Relaxed point defects in SmPt4Al6 (P-6m2)

Each is one defect in a periodic cell, named by the atoms that it adds and removes. Nearby atoms may have rearranged, and its site needn't be the most stable one. Unless it was free, the lattice is the bulk crystal's, which may come from another functional.

One interstitial B atom (Al36BPt24Sm6), relaxed in r2SCAN with the lattice free:
67
Lattice="3.6488 -6.3199 -8.0422 -7.2982 0.0032 -8.0449 3.6463 6.322 -8.0449" pbc="T T T"
Sm 0.003 0.004 -20.116
Pt 0 -2.55 -18.122
Al -2.165 -1.289 -18.132
Al 2.166 -1.244 -18.117
Pt -2.189 1.264 -18.136
Pt 2.187 1.283 -18.118
Al -0.011 2.526 -18.1
Al -1.394 -3.406 -16.091
Al 1.47 -3.353 -16.094
Pt -3.583 -2.214 -16.098
Pt 3.587 -1.995 -16.088
Sm 0.042 -0.029 -16.088
Al -3.269 0.263 -16.094
Al 3.649 0.497 -16.096
Al -2.184 2.955 -16.095
Al 2.17 2.956 -16.097
Pt -0.004 4.213 -16.095
Pt -1.444 -5.066 -14.069
Al -3.643 -3.82 -14.069
Pt 0.013 -2.544 -14.067
Al -2.159 -1.293 -14.056
Al 2.173 -1.238 -14.054
Al 5.097 -1.23 -14.054
Pt -2.182 1.259 -14.054
Pt 2.184 1.288 -14.072
Pt 5.088 1.276 -14.064
Al -0.01 2.527 -14.083
Pt -3.651 3.796 -14.053
Al -1.469 5.052 -14.089
Al 0.009 -5.893 -12.072
Al -1.45 -3.366 -12.069
Al 1.468 -3.366 -12.071
Pt -3.651 -2.124 -12.085
Pt 3.648 -2.108 -12.071
Al -3.654 0.402 -12.083
Al 3.618 0.422 -12.06
Al -5.123 2.924 -12.085
Al -2.182 2.943 -12.06
Al 2.168 2.956 -12.061
Al 5.105 2.96 -12.084
Pt -0.018 4.221 -12.059
Sm 0.004 0.012 -12.041
Pt 1.453 -5.038 -10.075
Al 3.664 -3.82 -10.088
Pt 0.002 -2.53 -10.058
Al -5.114 -1.271 -10.061
Al -2.225 -1.288 -10.102
Pt -5.091 1.249 -10.072
Pt -2.199 1.262 -10.059
Pt 3.646 3.802 -10.091
Al 1.448 5.097 -10.088
Al 2.21 -1.298 -10.023
Pt 2.159 1.258 -10.033
Al -0.03 2.566 -10.022
Sm 3.645 -6.27 -8.053
Al 2.24 3.358 -8.05
Al 1.481 -3.372 -8.047
Sm -0.24 -0.14 -8.05
Al -3.653 0.403 -8.047
B 2.036 1.175 -8.05
Al 2.208 -1.31 -6.078
Pt 2.169 1.239 -6.066
Al -0.018 2.562 -6.076
Pt -0.005 -2.536 -6.04
Al -2.227 -1.284 -5.997
Pt -2.189 1.266 -6.041
Sm 0.013 -0.004 -4.059
